Relaxed structures from a DFT study of the etch step (*Si)2(*SiH)CF + HF(g) → (*Si)(*SiH)CHF + *SiF (HF breaking the C-Si back bond; C in place of the reacting Si atom) on Si(100)-(2×1), with one H on each dimer atom

They can include metastable forms, forms that only their symmetry keeps from distorting, and reference structures, such as a clean host or a free molecule. Many lattices were held, and may come from another functional. Learned potentials proposed many of the starting structures, and made any amorphous part.

A slab (1 C, 1 F, 23 H and 55 Si atoms), relaxed in r2SCAN+rVV10 with the first 32 atoms held:
80
Lattice="10.8715 0 0 0 10.8715 0 0 0 22.5" pbc="T T F"
H 0.806 0.806 6.005
H 6.239 0.804 6
H 1.912 1.912 6.005
H 7.35 1.914 6
H 3.524 3.524 6.005
H 8.957 3.522 6
H 4.63 4.63 6.005
H 10.068 4.632 6
H 0.804 6.239 6
H 6.242 6.242 6.005
H 7.348 7.348 6.005
H 1.914 7.35 6
H 3.522 8.957 6
H 8.959 8.959 6.005
H 4.632 10.068 6
H 10.066 10.066 6.005
Si 0 0 6.928
Si 5.436 0 6.928
Si 2.718 2.718 6.928
Si 8.154 2.718 6.928
Si 0 5.436 6.928
Si 5.436 5.436 6.928
Si 2.718 8.154 6.928
Si 8.154 8.154 6.928
Si 4.077 1.359 8.287
Si 9.513 1.359 8.287
Si 1.359 4.077 8.287
Si 6.795 4.077 8.287
Si 4.077 6.795 8.287
Si 9.513 6.795 8.287
Si 1.359 9.513 8.287
Si 6.795 9.513 8.287
Si 8.134 0.019 9.644
Si 5.477 2.676 9.623
Si 10.834 2.749 9.643
Si 2.689 5.464 9.634
Si 0.012 8.141 9.64
Si 5.405 8.191 9.644
Si 8.187 5.411 9.652
Si 2.744 10.838 9.652
Si 1.337 1.351 10.895
Si 4.092 4.062 10.857
Si 6.803 6.817 10.898
Si 9.507 9.517 10.934
Si 6.802 1.351 11.085
Si 9.524 4.083 11.12
Si 1.345 6.808 11.067
Si 4.072 9.502 11.121
Si 0 0.008 12.245
Si 2.73 2.708 12.157
Si 5.445 5.424 12.156
Si 8.146 8.154 12.248
Si 5.439 0.015 12.504
Si 8.139 2.715 12.501
Si 0.046 5.45 12.512
Si 2.703 8.108 12.512
Si 9.626 1.327 13.744
Si 3.984 1.482 13.705
Si 1.65 4.098 13.69
Si 6.672 4.169 13.703
Si 4.056 6.504 13.689
Si 9.436 6.871 13.738
Si 6.828 9.401 13.746
Si 1.282 9.591 13.736
C 3.236 4.918 14.561
Si 4.658 3.496 14.768
Si 2.221 0.53 14.929
Si 0.605 2.312 14.923
Si 7.623 5.93 14.929
Si 5.843 7.548 14.922
Si 8.654 10.374 14.949
Si 10.356 8.672 14.952
F 2.86 5.294 15.886
H 4.786 3.37 16.246
H 2.621 0.172 16.321
H 0.219 2.676 16.317
H 7.98 5.529 16.321
H 5.478 7.932 16.317
H 10.73 8.299 16.348
H 8.285 10.744 16.347

A slab (1 C, 2 F, 24 H and 55 Si atoms), relaxed in r2SCAN+rVV10 with the first 32 atoms held:
82
Lattice="10.8715 0 0 0 10.8715 0 0 0 25" pbc="T T F"
H 0.806 0.806 6.005
H 6.239 0.804 6
H 1.912 1.912 6.005
H 7.35 1.914 6
H 3.524 3.524 6.005
H 8.957 3.522 6
H 4.63 4.63 6.005
H 10.068 4.632 6
H 0.804 6.239 6
H 6.242 6.242 6.005
H 7.348 7.348 6.005
H 1.914 7.35 6
H 3.522 8.957 6
H 8.959 8.959 6.005
H 4.632 10.068 6
H 10.066 10.066 6.005
Si 0 0 6.928
Si 5.436 0 6.928
Si 2.718 2.718 6.928
Si 8.154 2.718 6.928
Si 0 5.436 6.928
Si 5.436 5.436 6.928
Si 2.718 8.154 6.928
Si 8.154 8.154 6.928
Si 4.077 1.359 8.287
Si 9.513 1.359 8.287
Si 1.359 4.077 8.287
Si 6.795 4.077 8.287
Si 4.077 6.795 8.287
Si 9.513 6.795 8.287
Si 1.359 9.513 8.287
Si 6.795 9.513 8.287
Si 8.135 0.018 9.644
Si 5.478 2.675 9.623
Si 10.835 2.748 9.644
Si 2.689 5.465 9.635
Si 0.012 8.142 9.641
Si 5.404 8.191 9.644
Si 8.187 5.411 9.653
Si 2.742 10.838 9.652
Si 1.333 1.347 10.899
Si 4.091 4.06 10.856
Si 6.802 6.818 10.897
Si 9.508 9.518 10.938
Si 6.804 1.35 11.085
Si 9.525 4.083 11.121
Si 1.349 6.812 11.068
Si 4.068 9.5 11.121
Si 2.73 2.704 12.155
Si 5.445 5.421 12.156
Si 8.146 8.154 12.248
Si 0.004 0.002 12.255
Si 5.437 0.013 12.5
Si 8.143 2.714 12.502
Si 0.046 5.457 12.511
Si 2.699 8.112 12.52
Si 9.626 1.327 13.746
Si 3.98 1.474 13.704
Si 1.645 4.094 13.684
Si 6.679 4.171 13.701
Si 4.064 6.513 13.689
Si 9.438 6.877 13.741
Si 6.826 9.402 13.745
Si 1.28 9.585 13.756
C 3.247 4.906 14.534
Si 4.668 3.487 14.757
Si 2.225 0.523 14.942
Si 0.61 2.307 14.927
Si 7.63 5.931 14.928
Si 5.851 7.548 14.928
Si 8.646 10.378 14.948
Si 10.345 8.678 14.967
F 2.862 5.245 15.916
H 4.782 3.375 16.238
H 2.611 6.832 16.206
F 2.525 7.768 16.157
H 2.63 0.178 16.334
H 0.224 2.686 16.317
H 7.986 5.525 16.319
H 5.489 7.924 16.324
H 8.271 10.752 16.344
H 10.681 8.311 16.37

A slab (1 C, 2 F, 24 H and 55 Si atoms), relaxed in r2SCAN+rVV10 with the first 32 atoms held:
82
Lattice="10.8715 0 0 0 10.8715 0 0 0 25" pbc="T T F"
H 0.806 0.806 6.005
H 6.239 0.804 6
H 1.912 1.912 6.005
H 7.35 1.914 6
H 3.524 3.524 6.005
H 8.957 3.522 6
H 4.63 4.63 6.005
H 10.068 4.632 6
H 0.804 6.239 6
H 6.242 6.242 6.005
H 7.348 7.348 6.005
H 1.914 7.35 6
H 3.522 8.957 6
H 8.959 8.959 6.005
H 4.632 10.068 6
H 10.066 10.066 6.005
Si 0 0 6.928
Si 5.436 0 6.928
Si 2.718 2.718 6.928
Si 8.154 2.718 6.928
Si 0 5.436 6.928
Si 5.436 5.436 6.928
Si 2.718 8.154 6.928
Si 8.154 8.154 6.928
Si 4.077 1.359 8.287
Si 9.513 1.359 8.287
Si 1.359 4.077 8.287
Si 6.795 4.077 8.287
Si 4.077 6.795 8.287
Si 9.513 6.795 8.287
Si 1.359 9.513 8.287
Si 6.795 9.513 8.287
Si 8.135 0.018 9.644
Si 5.478 2.676 9.623
Si 10.834 2.75 9.644
Si 2.689 5.464 9.635
Si 0.012 8.141 9.641
Si 5.405 8.19 9.644
Si 8.187 5.412 9.652
Si 2.742 10.838 9.652
Si 1.336 1.352 10.898
Si 4.093 4.062 10.856
Si 6.806 6.821 10.898
Si 9.506 9.516 10.937
Si 6.804 1.351 11.085
Si 9.524 4.086 11.122
Si 1.343 6.805 11.068
Si 4.07 9.5 11.121
Si -0.001 0.008 12.247
Si 2.733 2.708 12.157
Si 5.449 5.424 12.154
Si 8.152 8.149 12.254
Si 5.441 0.012 12.5
Si 8.141 2.717 12.501
Si 0.041 5.454 12.519
Si 2.696 8.108 12.513
Si 9.624 1.329 13.744
Si 3.984 1.475 13.7
Si 1.64 4.09 13.688
Si 6.679 4.175 13.705
Si 4.06 6.509 13.685
Si 6.828 9.4 13.745
Si 1.276 9.588 13.74
Si 9.441 6.874 13.756
C 3.247 4.908 14.535
Si 4.666 3.487 14.757
Si 2.224 0.525 14.927
Si 0.607 2.304 14.928
Si 7.631 5.93 14.942
Si 5.848 7.545 14.926
Si 8.649 10.38 14.948
Si 10.348 8.681 14.966
F 2.905 5.292 15.917
F 0.374 5.624 16.149
H 4.777 3.373 16.238
H 1.311 5.542 16.198
H 2.629 0.167 16.318
H 0.231 2.664 16.324
H 7.976 5.525 16.335
H 5.47 7.931 16.317
H 8.274 10.755 16.343
H 10.715 8.345 16.369

A slab (1 C, 2 F, 24 H and 55 Si atoms), relaxed in r2SCAN+rVV10 with the first 32 atoms held:
82
Lattice="10.8715 0 0 0 10.8715 0 0 0 25" pbc="T T F"
H 0.806 0.806 6.006
H 6.239 0.804 6
H 1.912 1.912 6.006
H 7.35 1.914 6
H 3.524 3.524 6.006
H 8.957 3.522 6
H 4.63 4.63 6.006
H 10.068 4.632 6
H 0.804 6.239 6
H 6.242 6.242 6.006
H 7.348 7.348 6.006
H 1.914 7.35 6
H 3.522 8.957 6
H 8.959 8.959 6.006
H 4.632 10.068 6
H 10.066 10.066 6.006
Si 0 0 6.928
Si 5.436 0 6.928
Si 2.718 2.718 6.928
Si 8.154 2.718 6.928
Si 0 5.436 6.928
Si 5.436 5.436 6.928
Si 2.718 8.154 6.928
Si 8.154 8.154 6.928
Si 4.077 1.359 8.287
Si 9.513 1.359 8.287
Si 1.359 4.077 8.287
Si 6.795 4.077 8.287
Si 4.077 6.795 8.287
Si 9.513 6.795 8.287
Si 1.359 9.513 8.287
Si 6.795 9.513 8.287
Si 8.134 0.023 9.64
Si 5.455 2.695 9.642
Si 10.863 2.728 9.626
Si 8.14 5.43 9.608
Si 2.704 5.461 9.641
Si 0.043 8.123 9.643
Si 5.399 8.193 9.656
Si 2.746 10.839 9.688
Si 4.098 4.101 10.921
Si 6.797 6.82 10.911
Si 9.539 9.52 10.896
Si 1.38 1.399 10.957
Si 9.45 4.046 10.97
Si 6.776 1.345 11.075
Si 1.381 6.784 11.094
Si 4.062 9.463 11.173
Si 5.507 5.411 12.234
Si 8.154 8.195 12.205
Si 0.055 10.837 12.225
Si 2.712 2.831 12.289
Si 10.738 5.439 12.317
Si 8.193 2.675 12.43
Si 5.404 0.045 12.521
Si 2.765 8.004 12.636
Si 1.138 4.001 13.63
Si 9.586 1.216 13.677
Si 6.867 4.159 13.678
Si 9.465 6.911 13.656
Si 6.868 9.458 13.704
Si 4.001 1.566 13.772
Si 1.345 9.58 13.751
Si 4.312 6.509 13.915
F 1.626 5.153 14.682
Si 0.439 2.171 14.924
Si 5.089 3.341 14.939
Si 7.757 5.965 14.92
Si 10.394 8.664 14.922
Si 8.663 10.337 14.927
Si 2.22 0.556 14.954
Si 6.06 7.664 14.965
C 4.207 5.058 15.309
H 3.227 4.95 15.758
H 0.034 2.603 16.294
H 5.471 2.863 16.298
H 8.18 5.555 16.29
H 10.73 8.239 16.313
H 8.301 10.746 16.315
H 2.571 0.204 16.361
F 5.042 5.515 16.386
H 5.74 8.098 16.352
